Relaxed structures from a DFT study of these cases:
- an O vacancy near the interface of amorphous Al2O3 on amorphous InGaZnO4
- an O vacancy with added H and F near the interface of amorphous Al2O3 on amorphous InGaZnO4

They can include metastable forms and reference structures, such as a clean host or a free molecule. Learned potentials proposed many of the starting structures, and made any amorphous part.

A periodic cell (Al52FGa20HIn20O157Zn20, charge +2), relaxed in r2SCAN:
271
Lattice="11 0 0 0 11 0 0 0 25.6374" pbc="T T T"
O 7.565 9.487 0.229
Ga 8.302 3.752 0.303
O 0.268 9.922 0.252
In 2.58 3.958 0.506
Zn 6.952 0.26 0.7
Zn 3.544 0.54 0.678
O 5.687 7.202 0.656
In 9.402 9.095 1.044
Ga 5.697 5.316 1.056
O 8.976 5.335 1.067
In 3.574 7.523 1.096
O 5.85 3.244 1.171
In 10.95 6.15 1.161
O 1.391 7.727 1.155
O 3.845 5.386 1.364
O 9.089 2.672 1.612
Zn 10.992 2.912 1.64
O 0.415 0.983 1.747
O 3.099 2.201 1.66
O 3.312 9.852 1.652
Zn 1.438 9.647 1.852
O 0.929 4.495 2.19
O 5.808 0.297 2.379
O 8.756 10.627 2.448
O 9.625 7.561 2.534
Ga 5.745 2.133 2.556
O 6.394 5.603 2.844
Zn 8.431 5.841 2.895
Ga 10.331 0.333 3.056
O 4.28 7.738 3.108
Ga 2.83 2.038 3.449
Zn 8.823 2.918 3.493
O 0.355 9.753 3.503
In 4.235 9.922 3.534
O 1.011 6.738 3.747
O 7.118 2.137 3.813
O 4.574 2.727 3.89
Zn 4.937 4.748 3.891
Ga 1.316 4.9 3.983
Ga 10.691 8.005 3.985
In 7.343 10.959 4.111
O 9.339 4.596 4.23
O 2.912 0.427 4.304
Zn 2.834 7.155 4.258
In 6.018 7.375 4.271
O 1.624 3.039 4.352
O 10.074 1.492 4.466
O 5.977 9.452 4.542
O 3.184 5.229 4.584
O 7.917 6.982 4.967
Zn 1.54 10.211 5.029
O 2.902 8.86 5.139
Ga 5.772 2.506 5.446
O 6.149 4.33 5.462
O 8.71 10.073 5.462
Zn 0.142 2.951 5.623
O 10.637 8.163 5.8
O 0.839 4.91 5.934
In 8.229 5.079 5.888
O 6.723 1.042 6.002
O 5.071 6.877 6.124
In 9.749 0.544 6.423
In 2.812 4.087 6.391
O 4.233 2.396 6.598
In 8.628 8.269 6.573
Zn 0.242 6.538 6.733
O 0.761 10.754 6.725
In 3.833 8.292 6.916
Zn 2.833 0.965 6.95
O 9.792 2.613 7.017
O 1.555 2.51 7.133
O 4.198 10.421 7.244
Zn 5.612 5.41 7.31
O 9.328 6.348 7.368
O 1.714 7.668 7.625
In 6.359 10.852 7.623
O 7.379 4.447 7.708
O 7.061 8.878 7.844
Ga 0.775 9.277 7.851
O 8.44 0.461 8.142
O 4.005 4.537 8.081
In 8.08 2.587 8.32
Ga 4.441 2.714 8.558
O 6.126 1.884 8.716
In 0.269 3.036 8.717
O 10.113 9.059 8.687
Zn 8.363 5.622 8.963
O 4.181 8.345 9.015
O 3.337 1.182 9.06
Ga 3.847 10.251 9.117
O 5.971 6.119 9.253
O 1.946 9.798 9.271
O 9.389 3.887 9.483
Zn 2.232 7.639 9.604
In 6.281 8.164 9.645
O 10.928 1.205 9.66
O 5.629 10.391 9.875
In 9.401 10.871 9.899
Zn 1.652 0.549 10.043
O 1.643 3.879 10.022
Ga 9.971 7.901 10.213
Ga 4.684 5.28 10.264
O 8.287 7.083 10.287
O 4.539 3.414 10.388
O 0.475 6.916 10.409
Zn 6.258 1.292 10.577
O 3.2 6.378 10.724
O 8.213 1.422 10.81
Ga 2.884 3.001 11.173
In 9.152 3.177 11.437
O 9.728 9.383 11.354
In 1.197 5.303 11.596
O 2.239 1.36 11.671
O 3.249 9.235 11.743
Zn 4.837 10.306 11.929
O 5.416 5.897 12.015
Ga 4.195 7.469 11.967
O 5.818 8.533 12.04
Zn 7.476 6.356 12.075
O 5.272 1.129 12.203
H 9.544 0.943 12.32
O 10.934 3.49 12.285
O 8.039 4.556 12.446
O 2.792 4.191 12.554
O 10.224 0.701 12.964
Ga 1.061 1.234 13.048
Ga 9.783 8.983 13.181
O 8.235 7.825 13.268
Ga 2.27 9.064 13.328
Zn 4.263 4.983 13.414
O 0.525 8.258 13.427
O 3.242 7.275 13.496
O 0.469 5.567 13.578
Ga 6.137 1.414 13.745
Ga 6.641 8.592 13.816
O 7.834 2.082 13.882
F 5.896 3.653 13.902
O 1.61 10.727 13.92
Al 0.046 3.93 14.077
Al 7.787 3.944 14.089
O 6.395 10.388 14.216
O 0.949 2.43 14.367
Al 0.624 6.928 14.618
O 9.484 9.874 14.746
O 9.435 3.765 14.871
In 9.347 0.977 14.998
O 7.418 5.491 15.016
O 3.151 9.184 15.082
O 5.742 7.637 15.234
O 4.17 5.653 15.297
Al 3.648 7.474 15.322
O 5.385 1.435 15.465
O 10.222 7.183 15.629
O 1.981 6.707 15.68
Al 2.013 10.4 15.673
O 3.082 3.379 15.82
Al 5.832 5.721 15.872
Al 6.23 10.933 15.918
O 0.67 4.234 16.039
Al 8.648 6.439 15.997
Al 1.426 2.49 16.109
Al 2.438 5.012 16.09
Al 9.866 8.904 16.216
O 2.278 0.976 16.325
O 7.887 0.254 16.404
Al 4.596 2.741 16.438
O 8.197 8.161 16.397
O 0.533 9.62 16.374
O 10.554 1.857 16.537
Al 9.827 3.569 16.702
O 5.769 4.074 16.715
O 5.523 9.682 16.869
Al 6.542 8.182 16.983
O 8.914 5.128 17.181
O 8.083 2.791 17.277
O 3.927 7.606 17.294
O 6.61 6.359 17.399
Al 7.276 4.309 17.631
O 2.759 10.138 17.698
Al 7.911 1.172 17.908
O 2.515 5.184 17.854
Al 4.181 9.235 17.901
O 4.294 1.943 17.963
O 1.552 2.572 18.07
Al 1.022 9.572 18.087
Al 2.647 1.035 18.17
Al 2.722 6.836 18.373
O 10.33 3.507 18.515
O 10.163 9.079 18.476
O 1.374 7.934 18.581
O 6.457 0.517 18.662
Al 10.903 1.781 18.677
Al 1.165 4.287 18.682
O 0.886 0.19 18.832
O 9.344 0.823 18.843
O 6.763 8.468 18.753
O 0.126 5.733 18.891
Al 9.464 5.034 19.24
Al 7.212 6.756 19.188
O 7.471 4.728 19.341
O 8.952 6.817 19.348
Al 10.698 7.417 19.28
Al 5.103 1.496 19.511
O 4.554 9.305 19.665
Al 9.483 10.265 19.662
Al 6.378 9.934 19.831
O 3.34 0.857 19.908
O 3.461 6.715 19.972
O 1.885 4.233 20.369
O 5.951 6.365 20.378
O 0.468 1.904 20.459
O 5.995 2.782 20.471
O 7.998 10.159 20.525
Al 0.985 0.182 20.728
Al 6.15 4.601 20.814
Al 4.852 7.737 20.784
O 5.57 0.328 20.905
O 2.069 9.738 20.854
O 9.779 4.695 20.961
O 0.109 7.465 21.007
Al 3.759 10.438 20.982
Al 2.954 5.461 21.098
O 10.466 10.323 21.075
Al 1.303 2.987 21.504
O 6.212 8.761 21.482
O 4.383 4.554 21.658
Al 6.604 1.642 21.84
Al 0.061 5.775 21.837
Al 1.662 8.164 21.788
O 3.615 8.249 22.026
O 1.828 6.28 22.181
Al 7.597 9.607 22.162
O 8.267 2.332 22.261
O 7.193 4.844 22.314
Al 8.873 4.181 22.406
O 0.998 0.459 22.539
O 2.695 2.443 22.52
O 0.449 3.977 22.653
O 3.866 10.923 22.782
Al 4.143 3.355 22.938
Al 10.611 10.23 22.878
O 6.997 0.098 23.029
O 9.07 9.075 23.007
O 5.608 2.379 23.145
O 9.79 5.932 23.11
Al 2.466 0.842 23.32
O 0.772 8.853 23.288
O 5.028 6.446 23.602
Al 6.583 5.766 23.708
Al 4.146 7.916 23.655
Al 9.284 7.457 23.777
Al 5.353 10.838 23.763
Al 8.706 1.713 23.882
O 10.005 0.53 24.197
O 9.32 3.535 24.212
O 7.581 7.171 24.202
Al 0.105 3.946 24.345
O 5.36 9.131 24.261
O 4.065 3.483 24.703
O 2.834 8.062 24.793
O 2.141 0.529 24.98
Al 5.717 2.646 25.031
Al 1.048 8.402 25.025
O 6.698 4.618 25.097
O 7.506 1.957 25.193
O 1.009 5.16 25.223
O 10.274 7.667 25.241
Al 6.557 8.229 25.204
O 5.202 0.813 25.258
O 0.596 2.588 25.357
Al 0.438 0.754 25.508

A periodic cell (Al52FGa20HIn20O157Zn20), relaxed in r2SCAN:
271
Lattice="11 0 0 0 11 0 0 0 25.6374" pbc="T T T"
O 7.594 9.498 0.185
O 0.297 9.928 0.213
Ga 8.304 3.768 0.302
In 2.58 3.958 0.493
O 5.692 7.189 0.597
Zn 3.584 0.542 0.696
Zn 7.032 0.273 0.76
O 8.977 5.356 1.034
In 9.425 9.108 1.034
O 5.864 3.247 1.15
Ga 5.698 5.308 1.052
In 3.585 7.535 1.088
O 1.405 7.736 1.122
In 10.961 6.161 1.169
O 3.846 5.399 1.308
O 3.106 2.209 1.642
O 9.089 2.69 1.6
O 3.319 9.835 1.619
O 0.398 0.981 1.727
Zn 10.992 2.911 1.65
Zn 1.442 9.651 1.852
O 0.948 4.495 2.144
O 5.787 0.311 2.346
O 8.725 10.664 2.386
Ga 5.731 2.144 2.55
O 9.617 7.568 2.506
O 6.393 5.596 2.821
Zn 8.422 5.849 2.886
Ga 10.307 0.339 3.049
O 4.288 7.729 3.091
Ga 2.813 2.053 3.439
Zn 8.813 2.922 3.501
O 0.324 9.753 3.466
In 4.213 9.918 3.53
O 0.999 6.74 3.671
O 7.107 2.141 3.792
O 4.557 2.738 3.874
Zn 4.95 4.764 3.92
Ga 1.297 4.902 3.957
Ga 10.674 7.996 3.976
In 7.332 10.976 4.129
O 2.867 0.419 4.243
O 9.348 4.614 4.194
Zn 2.827 7.146 4.239
O 1.558 3.033 4.293
In 6.022 7.386 4.297
O 10.036 1.495 4.447
O 3.166 5.222 4.546
O 5.966 9.462 4.514
O 7.929 6.988 4.97
Zn 1.503 10.207 5.022
O 2.876 8.86 5.098
Ga 5.73 2.514 5.456
O 6.152 4.326 5.466
O 8.711 10.087 5.456
Zn 0.104 2.971 5.606
O 10.647 8.174 5.781
O 0.825 4.944 5.888
In 8.262 5.082 5.893
O 6.67 1.038 5.986
O 5.02 6.87 6.112
In 2.779 4.146 6.403
In 9.71 0.568 6.457
O 4.157 2.427 6.561
In 8.639 8.287 6.605
O 0.752 10.791 6.72
Zn 0.257 6.56 6.753
Zn 2.74 0.988 6.92
In 3.797 8.312 6.907
O 9.728 2.66 6.982
O 1.492 2.561 7.109
O 4.132 10.455 7.214
Zn 5.614 5.442 7.328
O 9.366 6.349 7.377
O 1.702 7.699 7.634
In 6.314 10.887 7.647
O 7.375 4.512 7.719
O 7.002 8.9 7.81
Ga 0.732 9.3 7.85
O 3.988 4.558 8.097
O 8.398 0.508 8.205
In 8.024 2.632 8.317
Ga 4.357 2.727 8.527
O 10.056 9.068 8.647
O 6.051 1.922 8.664
In 0.232 3.092 8.704
O 3.214 1.24 9.024
Zn 8.442 5.592 8.987
O 4.126 8.39 9.017
Ga 3.751 10.31 9.072
O 5.933 6.133 9.264
O 1.868 9.865 9.278
O 9.363 3.842 9.527
Zn 2.239 7.682 9.632
In 6.258 8.177 9.618
O 10.749 1.348 9.84
O 5.488 10.488 9.883
Zn 1.501 0.607 10.023
O 1.665 3.886 10.001
In 9.235 10.923 10.055
Ga 9.979 7.91 10.158
Ga 4.673 5.249 10.255
O 8.314 7.053 10.292
O 4.531 3.37 10.405
O 0.505 6.953 10.426
Zn 6.053 1.447 10.577
O 3.208 6.359 10.735
O 7.967 1.401 10.984
Ga 2.844 2.978 11.184
In 9.392 2.883 11.436
O 9.791 9.364 11.353
In 1.22 5.332 11.597
O 2.177 1.338 11.667
O 3.147 9.153 11.722
Zn 4.703 10.288 11.784
O 5.451 5.88 12.026
Zn 7.543 6.22 11.995
Ga 4.193 7.447 11.964
O 5.746 8.58 12.076
O 5.055 1.112 12.228
O 0.053 3.618 12.252
O 8.148 4.407 12.371
O 2.814 4.184 12.562
H 7.927 1.59 12.797
O 10.11 1.083 12.865
Ga 0.955 1.209 13.021
Ga 9.763 8.885 13.127
O 8.204 7.774 13.251
Ga 2.231 9.038 13.322
Zn 4.27 5.002 13.393
O 3.265 7.239 13.516
O 0.519 8.211 13.466
O 7.665 1.901 13.707
O 0.502 5.551 13.658
Ga 5.905 1.215 13.77
Ga 6.611 8.569 13.772
O 1.548 10.704 13.918
F 5.964 3.688 13.991
Al 0.074 3.896 14.042
Al 7.793 3.958 14.01
O 6.371 10.36 14.279
O 1.012 2.429 14.366
O 9.513 9.875 14.64
Al 0.637 6.911 14.671
O 9.409 3.566 14.818
In 9.489 0.983 14.886
O 7.478 5.483 14.993
O 3.122 9.165 15.084
O 5.751 7.61 15.239
O 4.183 5.63 15.311
Al 3.662 7.458 15.317
O 5.423 1.421 15.538
O 2 6.702 15.73
O 10.222 7.19 15.659
Al 1.989 10.395 15.652
O 3.101 3.363 15.842
Al 5.866 5.696 15.828
Al 8.639 6.459 16.029
Al 6.316 10.93 15.985
Al 1.449 2.467 16.104
O 0.661 4.207 16.068
Al 2.456 4.996 16.088
Al 9.858 8.931 16.113
O 2.306 0.953 16.329
O 7.997 0.275 16.353
O 8.201 8.21 16.374
O 0.501 9.643 16.389
Al 4.617 2.749 16.468
O 10.602 1.822 16.558
Al 9.862 3.529 16.684
O 5.794 4.076 16.731
O 5.544 9.674 16.875
Al 6.541 8.166 16.96
O 8.96 5.099 17.143
O 8.116 2.78 17.267
O 3.973 7.59 17.297
O 6.701 6.343 17.35
Al 7.32 4.3 17.609
O 2.763 10.114 17.71
Al 7.981 1.159 17.881
O 2.548 5.161 17.856
Al 4.192 9.224 17.895
O 4.311 1.938 17.98
O 1.587 2.557 18.079
Al 1.021 9.559 18.1
Al 2.667 1.011 18.176
Al 2.749 6.82 18.357
O 10.354 3.49 18.514
O 6.502 0.499 18.6
O 1.401 7.912 18.558
O 10.213 9.075 18.563
Al 10.937 1.768 18.667
Al 1.19 4.27 18.671
O 6.785 8.439 18.734
O 0.914 0.186 18.84
O 9.377 0.819 18.861
O 0.157 5.717 18.888
Al 9.5 5.012 19.231
Al 7.247 6.736 19.168
O 7.507 4.715 19.32
O 8.983 6.795 19.319
Al 10.728 7.406 19.276
Al 5.14 1.469 19.499
O 4.583 9.285 19.653
Al 9.516 10.268 19.689
Al 6.407 9.905 19.812
O 3.374 0.824 19.909
O 3.484 6.707 19.964
O 5.971 6.34 20.339
O 6.034 2.761 20.449
O 1.905 4.228 20.364
O 0.496 1.903 20.461
O 8.019 10.141 20.515
Al 1.011 0.184 20.737
Al 6.174 4.581 20.793
Al 4.882 7.715 20.775
O 2.072 9.723 20.835
O 5.618 0.306 20.867
O 9.805 4.683 20.955
O 0.132 7.449 21.002
Al 3.775 10.395 20.983
Al 2.979 5.45 21.086
O 10.481 10.354 21.106
Al 1.328 2.985 21.503
O 6.249 8.731 21.458
O 4.408 4.53 21.622
Al 6.635 1.623 21.831
Al 0.089 5.765 21.836
Al 1.677 8.161 21.782
O 3.645 8.284 22
O 8.292 2.325 22.249
O 1.865 6.282 22.17
Al 7.616 9.595 22.155
O 7.212 4.842 22.289
Al 8.89 4.182 22.399
O 1.045 0.453 22.543
O 2.724 2.441 22.503
O 0.484 3.987 22.649
O 3.904 10.927 22.767
Al 4.172 3.349 22.923
Al 10.637 10.239 22.895
O 7.008 0.086 23.005
O 9.091 9.072 22.998
O 5.634 2.374 23.122
O 9.802 5.934 23.089
Al 2.509 0.848 23.323
O 0.793 8.849 23.272
O 5.043 6.445 23.496
Al 4.169 7.916 23.633
Al 6.592 5.765 23.686
Al 9.299 7.455 23.771
Al 5.381 10.836 23.77
Al 8.738 1.732 23.88
O 10.03 0.542 24.18
O 9.339 3.543 24.188
O 7.59 7.171 24.172
O 5.385 9.123 24.235
Al 0.119 3.957 24.342
O 4.081 3.481 24.68
O 2.855 8.053 24.76
O 2.179 0.549 24.98
Al 5.736 2.64 25.022
Al 1.069 8.398 25.014
O 6.703 4.614 25.063
O 5.223 0.819 25.242
O 7.528 1.959 25.176
O 1.014 5.182 25.199
O 10.29 7.673 25.222
Al 6.584 8.235 25.192
O 0.61 2.596 25.343
Al 0.471 0.763 25.508

A periodic cell (Al52FGa20HIn20O157Zn20, charge +2), relaxed in r2SCAN:
271
Lattice="11 0 0 0 11 0 0 0 25.6374" pbc="T T T"
O 7.575 9.489 0.216
O 0.278 9.919 0.241
Ga 8.309 3.755 0.307
In 2.586 3.95 0.503
Zn 6.972 0.261 0.712
Zn 3.562 0.537 0.684
O 5.698 7.195 0.652
In 9.408 9.095 1.04
Ga 5.701 5.308 1.062
O 8.977 5.335 1.079
In 3.582 7.519 1.093
O 1.398 7.725 1.149
O 5.858 3.242 1.166
In 10.953 6.149 1.163
O 3.848 5.385 1.347
O 9.093 2.671 1.612
Zn 10.996 2.906 1.639
O 0.412 0.977 1.743
O 3.099 2.193 1.665
O 3.311 9.854 1.661
Zn 1.436 9.644 1.851
O 0.931 4.49 2.179
O 5.803 0.297 2.374
O 8.745 10.634 2.432
O 9.608 7.562 2.534
Ga 5.743 2.134 2.556
O 6.39 5.589 2.856
Zn 8.43 5.833 2.915
Ga 10.319 0.336 3.053
O 4.277 7.725 3.106
Ga 2.824 2.037 3.457
Zn 8.816 2.917 3.494
O 0.337 9.749 3.489
In 4.218 9.912 3.55
O 0.986 6.728 3.731
O 7.114 2.138 3.812
O 4.57 2.728 3.885
Zn 4.942 4.739 3.919
Ga 1.298 4.89 3.976
Ga 10.673 8.002 3.985
In 7.33 10.946 4.105
O 9.337 4.586 4.248
Zn 2.815 7.143 4.228
O 2.897 0.43 4.333
O 1.597 3.03 4.343
In 6.013 7.357 4.285
O 10.056 1.487 4.466
O 5.971 9.43 4.525
O 3.171 5.222 4.569
O 7.908 6.956 4.998
Zn 1.506 10.195 5.026
O 2.874 8.846 5.119
Ga 5.76 2.488 5.45
O 6.152 4.31 5.498
O 8.7 10.064 5.461
Zn 0.108 2.947 5.624
O 10.63 8.166 5.798
O 0.824 4.912 5.927
In 8.24 5.047 5.928
O 6.663 0.985 5.96
O 5.049 6.854 6.131
In 9.702 0.555 6.435
In 2.79 4.096 6.38
O 4.184 2.4 6.556
In 8.62 8.266 6.59
Zn 0.244 6.543 6.732
O 0.728 10.764 6.714
Zn 2.8 0.956 6.864
In 3.802 8.275 6.902
O 9.746 2.62 7.029
O 1.525 2.511 7.114
O 4.162 10.414 7.203
Zn 5.62 5.392 7.33
O 9.346 6.347 7.381
O 1.694 7.68 7.628
In 6.336 10.857 7.629
O 7.399 4.442 7.764
O 7.027 8.875 7.842
Ga 0.736 9.282 7.839
O 3.984 4.529 8.077
O 8.42 0.446 8.16
In 8.073 2.579 8.449
Ga 4.372 2.704 8.514
O 6.058 1.886 8.63
In 0.271 3.073 8.698
O 10.076 9.078 8.674
O 3.269 1.189 9.023
Zn 8.45 5.584 8.995
O 4.136 8.358 9.004
Ga 3.786 10.273 9.059
O 5.924 6.112 9.258
O 1.894 9.832 9.255
O 9.456 3.894 9.536
Zn 2.223 7.669 9.621
In 6.24 8.145 9.623
O 10.833 1.303 9.776
O 5.552 10.422 9.853
Zn 1.578 0.58 10.015
O 1.673 3.895 9.996
In 9.317 10.93 9.993
Ga 9.96 7.919 10.18
Ga 4.664 5.239 10.264
O 8.286 7.072 10.277
O 4.529 3.361 10.387
O 0.477 6.953 10.422
Zn 6.073 1.433 10.539
O 8.037 1.559 10.643
O 3.197 6.36 10.72
Ga 2.842 2.986 11.185
O 9.719 9.393 11.346
In 9.379 2.954 11.455
In 1.211 5.332 11.602
O 2.169 1.351 11.667
O 3.171 9.175 11.703
Zn 4.742 10.274 11.784
O 5.438 5.875 12.012
Zn 7.528 6.247 12.022
Ga 4.182 7.443 11.957
O 5.772 8.547 12.013
O 5.126 1.094 12.174
O 0.084 3.574 12.271
O 8.146 4.438 12.374
O 2.82 4.199 12.55
O 10.015 1.092 12.849
Ga 0.894 1.24 12.983
H 8.218 1.526 13.025
Ga 9.755 8.919 13.144
O 8.203 7.797 13.229
Ga 2.217 9.061 13.294
Zn 4.269 5.001 13.41
O 0.502 8.222 13.416
O 3.244 7.258 13.493
O 0.459 5.571 13.62
Ga 5.94 1.249 13.738
O 7.689 1.936 13.743
Ga 6.61 8.576 13.765
F 5.969 3.67 13.947
O 1.496 10.72 13.87
Al 7.797 3.976 14.022
Al 0.077 3.914 14.078
O 6.377 10.373 14.234
O 0.955 2.396 14.375
Al 0.617 6.93 14.644
O 9.514 9.882 14.669
O 9.407 3.594 14.823
In 9.541 0.969 14.959
O 7.463 5.511 14.968
O 3.11 9.198 15.037
O 5.738 7.635 15.207
O 4.179 5.655 15.294
Al 3.648 7.487 15.304
O 5.417 1.431 15.493
Al 1.977 10.427 15.61
O 1.989 6.718 15.691
O 10.216 7.209 15.651
O 3.098 3.384 15.81
Al 5.858 5.718 15.826
O 0.661 4.225 16.015
Al 8.632 6.474 16.018
Al 6.31 10.939 15.954
Al 1.454 2.486 16.102
Al 2.45 5.018 16.075
Al 9.858 8.94 16.175
O 2.31 0.971 16.306
O 7.984 0.286 16.354
Al 4.614 2.759 16.441
O 8.186 8.218 16.359
O 0.512 9.669 16.364
O 10.603 1.844 16.577
Al 9.841 3.546 16.694
O 5.797 4.085 16.697
O 5.54 9.689 16.853
Al 6.536 8.184 16.96
O 8.941 5.114 17.132
O 8.109 2.791 17.271
O 6.676 6.362 17.341
O 3.953 7.617 17.274
Al 7.306 4.31 17.61
O 2.772 10.14 17.7
O 2.531 5.184 17.838
Al 7.965 1.17 17.887
Al 4.195 9.245 17.891
O 4.318 1.953 17.956
O 1.587 2.577 18.063
Al 1.035 9.583 18.072
Al 2.672 1.029 18.162
Al 2.739 6.841 18.351
O 10.354 3.51 18.508
O 1.39 7.938 18.546
O 10.186 9.088 18.484
O 6.491 0.51 18.607
Al 10.933 1.782 18.67
Al 1.191 4.286 18.681
O 6.769 8.455 18.731
O 0.91 0.196 18.831
O 9.371 0.829 18.852
O 0.153 5.733 18.883
Al 9.493 5.033 19.231
Al 7.236 6.751 19.171
O 7.495 4.74 19.316
O 8.976 6.816 19.306
Al 10.723 7.423 19.261
Al 5.138 1.496 19.491
O 4.575 9.305 19.653
Al 9.509 10.268 19.664
Al 6.4 9.923 19.814
O 3.374 0.859 19.894
O 3.474 6.718 19.954
O 1.906 4.234 20.365
O 5.965 6.361 20.352
O 0.494 1.909 20.455
O 6.026 2.784 20.454
O 8.017 10.145 20.509
Al 1.004 0.186 20.729
Al 6.165 4.601 20.806
Al 4.867 7.735 20.771
O 2.09 9.743 20.847
O 5.608 0.329 20.87
O 9.794 4.702 20.953
O 0.129 7.469 20.989
Al 3.78 10.442 20.968
Al 2.971 5.466 21.088
O 10.484 10.332 21.08
Al 1.322 2.991 21.503
O 6.231 8.754 21.465
O 4.4 4.554 21.644
Al 6.626 1.643 21.835
Al 0.076 5.782 21.829
Al 1.678 8.168 21.781
O 3.632 8.243 22.016
O 1.843 6.282 22.171
Al 7.612 9.605 22.151
O 8.287 2.336 22.259
O 7.209 4.849 22.303
Al 8.892 4.189 22.403
O 1.021 0.46 22.538
O 2.713 2.446 22.515
O 0.459 3.98 22.648
O 3.894 10.93 22.765
Al 4.16 3.36 22.933
Al 10.628 10.234 22.88
O 7.004 0.094 23.012
O 9.083 9.076 23.001
O 5.626 2.385 23.134
O 9.8 5.94 23.096
Al 2.49 0.843 23.318
O 0.785 8.85 23.281
O 5.038 6.438 23.589
Al 4.157 7.908 23.649
Al 6.595 5.762 23.706
Al 9.292 7.46 23.774
Al 5.37 10.831 23.762
Al 8.728 1.725 23.883
O 10.022 0.535 24.191
O 9.335 3.542 24.212
O 7.591 7.169 24.197
Al 0.12 3.945 24.343
O 5.371 9.124 24.253
O 4.076 3.478 24.697
O 2.846 8.059 24.787
O 2.162 0.526 24.977
Al 5.731 2.644 25.025
Al 1.058 8.398 25.021
O 6.708 4.614 25.093
O 7.52 1.956 25.188
O 1.016 5.163 25.22
O 10.281 7.665 25.238
Al 6.567 8.225 25.203
O 5.215 0.811 25.251
O 0.614 2.586 25.353
Al 0.457 0.752 25.505
